Relaxed structures from a DFT study of Ta vacancy in Ta (Im-3m)

They can include metastable forms and reference structures, such as a clean host or a free molecule. Learned potentials proposed many of the starting structures, and made any amorphous part.

A periodic cell (Ta215), relaxed in r2SCAN:
215
Lattice="-9.9163 9.9163 9.9163 9.9163 -9.9163 9.9163 9.9163 9.9163 -9.9163" pbc="T T T"
Ta 8.354 8.354 -8.354
Ta 6.629 6.629 -6.629
Ta 9.916 6.637 -6.637
Ta 6.637 9.916 -6.637
Ta 4.958 4.958 -4.958
Ta 8.267 4.967 -4.967
Ta 11.566 4.967 -4.967
Ta 4.967 8.267 -4.967
Ta 8.255 8.255 -4.964
Ta 4.967 11.566 -4.967
Ta 3.288 3.288 -3.288
Ta 6.606 3.305 -3.305
Ta 9.916 3.309 -3.309
Ta 13.227 3.305 -3.305
Ta 3.305 6.606 -3.305
Ta 6.611 6.611 -3.31
Ta 9.916 6.616 -3.31
Ta 3.309 9.916 -3.309
Ta 6.616 9.916 -3.31
Ta 3.305 13.227 -3.305
Ta 4.953 1.662 -1.662
Ta 8.271 1.655 -1.655
Ta 11.562 1.655 -1.655
Ta 14.88 1.662 -1.662
Ta 1.662 4.953 -1.662
Ta 8.26 4.958 -1.657
Ta 11.573 4.958 -1.657
Ta 1.655 8.271 -1.655
Ta 4.958 8.26 -1.657
Ta 1.655 11.562 -1.655
Ta 4.958 11.573 -1.657
Ta 1.662 14.88 -1.662
Ta 1.562 1.562 -1.562
Ta 4.95 4.95 -1.65
Ta 8.261 8.261 -1.646
Ta 3.389 0 0
Ta 6.616 0 0
Ta 9.916 0 0
Ta 13.217 0 0
Ta 16.443 0 0
Ta 3.279 3.279 0
Ta 6.607 3.3 0
Ta 9.916 3.312 0
Ta 13.226 3.3 0
Ta 0 3.389 0
Ta 0 6.616 0
Ta 3.3 6.607 0
Ta 6.608 6.608 0
Ta 9.916 6.604 0
Ta 0 9.916 0
Ta 3.312 9.916 0
Ta 6.604 9.916 0
Ta 0 13.217 0
Ta 3.3 13.226 0
Ta 0 16.443 0
Ta 1.562 -1.562 1.562
Ta -1.562 1.562 1.562
Ta 1.562 1.562 1.562
Ta 4.95 4.95 1.65
Ta 8.261 8.261 1.646
Ta 4.953 -1.662 1.662
Ta 8.271 -1.655 1.655
Ta 11.562 -1.655 1.655
Ta 14.88 -1.662 1.662
Ta 4.953 1.662 1.662
Ta 8.271 1.655 1.655
Ta 11.562 1.655 1.655
Ta 14.88 1.662 1.662
Ta -1.662 4.953 1.662
Ta 1.662 4.953 1.662
Ta 8.26 4.958 1.657
Ta 11.573 4.958 1.657
Ta -1.655 8.271 1.655
Ta 1.655 8.271 1.655
Ta 4.958 8.26 1.657
Ta -1.655 11.562 1.655
Ta 1.655 11.562 1.655
Ta 4.958 11.573 1.657
Ta -1.662 14.88 1.662
Ta 1.662 14.88 1.662
Ta 3.288 -3.288 3.288
Ta 6.606 -3.305 3.305
Ta 9.916 -3.309 3.309
Ta 13.227 -3.305 3.305
Ta 3.279 0 3.279
Ta 6.607 0 3.3
Ta 9.916 0 3.312
Ta 13.226 0 3.3
Ta -3.288 3.288 3.288
Ta 0 3.279 3.279
Ta 3.288 3.288 3.288
Ta 6.606 3.305 3.305
Ta 9.916 3.309 3.309
Ta 13.227 3.305 3.305
Ta -3.305 6.606 3.305
Ta 0 6.607 3.3
Ta 3.305 6.606 3.305
Ta 6.611 6.611 3.31
Ta 9.916 6.616 3.31
Ta -3.309 9.916 3.309
Ta 0 9.916 3.312
Ta 3.309 9.916 3.309
Ta 6.616 9.916 3.31
Ta -3.305 13.227 3.305
Ta 0 13.226 3.3
Ta 3.305 13.227 3.305
Ta 0 0 3.389
Ta 4.95 -1.65 4.95
Ta 4.95 1.65 4.95
Ta -1.65 4.95 4.95
Ta 1.65 4.95 4.95
Ta 4.958 -4.958 4.958
Ta 8.267 -4.967 4.967
Ta 11.566 -4.967 4.967
Ta 1.662 -1.662 4.953
Ta 8.26 -1.657 4.958
Ta 11.573 -1.657 4.958
Ta -1.662 1.662 4.953
Ta 1.662 1.662 4.953
Ta 8.26 1.657 4.958
Ta 11.573 1.657 4.958
Ta -4.958 4.958 4.958
Ta 4.958 4.958 4.958
Ta 8.267 4.967 4.967
Ta 11.566 4.967 4.967
Ta -4.967 8.267 4.967
Ta -1.657 8.26 4.958
Ta 1.657 8.26 4.958
Ta 4.967 8.267 4.967
Ta 8.255 8.255 4.964
Ta -4.967 11.566 4.967
Ta -1.657 11.573 4.958
Ta 1.657 11.573 4.958
Ta 4.967 11.566 4.967
Ta 6.629 -6.629 6.629
Ta 9.916 -6.637 6.637
Ta 3.305 -3.305 6.606
Ta 6.611 -3.31 6.611
Ta 9.916 -3.31 6.616
Ta 0 0 6.616
Ta 3.3 0 6.607
Ta 6.608 0 6.608
Ta 9.916 0 6.604
Ta -3.305 3.305 6.606
Ta 0 3.3 6.607
Ta 3.305 3.305 6.606
Ta 6.611 3.31 6.611
Ta 9.916 3.31 6.616
Ta -6.629 6.629 6.629
Ta -3.31 6.611 6.611
Ta 0 6.608 6.608
Ta 3.31 6.611 6.611
Ta 6.629 6.629 6.629
Ta 9.916 6.637 6.637
Ta -6.637 9.916 6.637
Ta -3.31 9.916 6.616
Ta 0 9.916 6.604
Ta 3.31 9.916 6.616
Ta 6.637 9.916 6.637
Ta 4.967 -4.967 8.267
Ta 8.255 -4.964 8.255
Ta 1.655 -1.655 8.271
Ta 4.958 -1.657 8.26
Ta 8.261 -1.646 8.261
Ta 8.261 1.646 8.261
Ta -1.655 1.655 8.271
Ta 1.655 1.655 8.271
Ta 4.958 1.657 8.26
Ta -4.967 4.967 8.267
Ta -1.657 4.958 8.26
Ta 1.657 4.958 8.26
Ta 4.967 4.967 8.267
Ta 8.255 4.964 8.255
Ta -4.964 8.255 8.255
Ta -1.646 8.261 8.261
Ta 1.646 8.261 8.261
Ta 4.964 8.255 8.255
Ta 8.354 -8.354 8.354
Ta -8.354 8.354 8.354
Ta 8.354 8.354 8.354
Ta 6.637 -6.637 9.916
Ta 3.309 -3.309 9.916
Ta 6.616 -3.31 9.916
Ta 0 0 9.916
Ta 3.312 0 9.916
Ta 6.604 0 9.916
Ta -3.309 3.309 9.916
Ta 0 3.312 9.916
Ta 3.309 3.309 9.916
Ta 6.616 3.31 9.916
Ta -6.637 6.637 9.916
Ta -3.31 6.616 9.916
Ta 0 6.604 9.916
Ta 3.31 6.616 9.916
Ta 6.637 6.637 9.916
Ta 4.967 -4.967 11.566
Ta 1.655 -1.655 11.562
Ta 4.958 -1.657 11.573
Ta -1.655 1.655 11.562
Ta 1.655 1.655 11.562
Ta 4.958 1.657 11.573
Ta -4.967 4.967 11.566
Ta -1.657 4.958 11.573
Ta 1.657 4.958 11.573
Ta 4.967 4.967 11.566
Ta 3.305 -3.305 13.227
Ta 0 0 13.217
Ta 3.3 0 13.226
Ta -3.305 3.305 13.227
Ta 0 3.3 13.226
Ta 3.305 3.305 13.227
Ta 1.662 -1.662 14.88
Ta -1.662 1.662 14.88
Ta 1.662 1.662 14.88
Ta 0 0 16.443
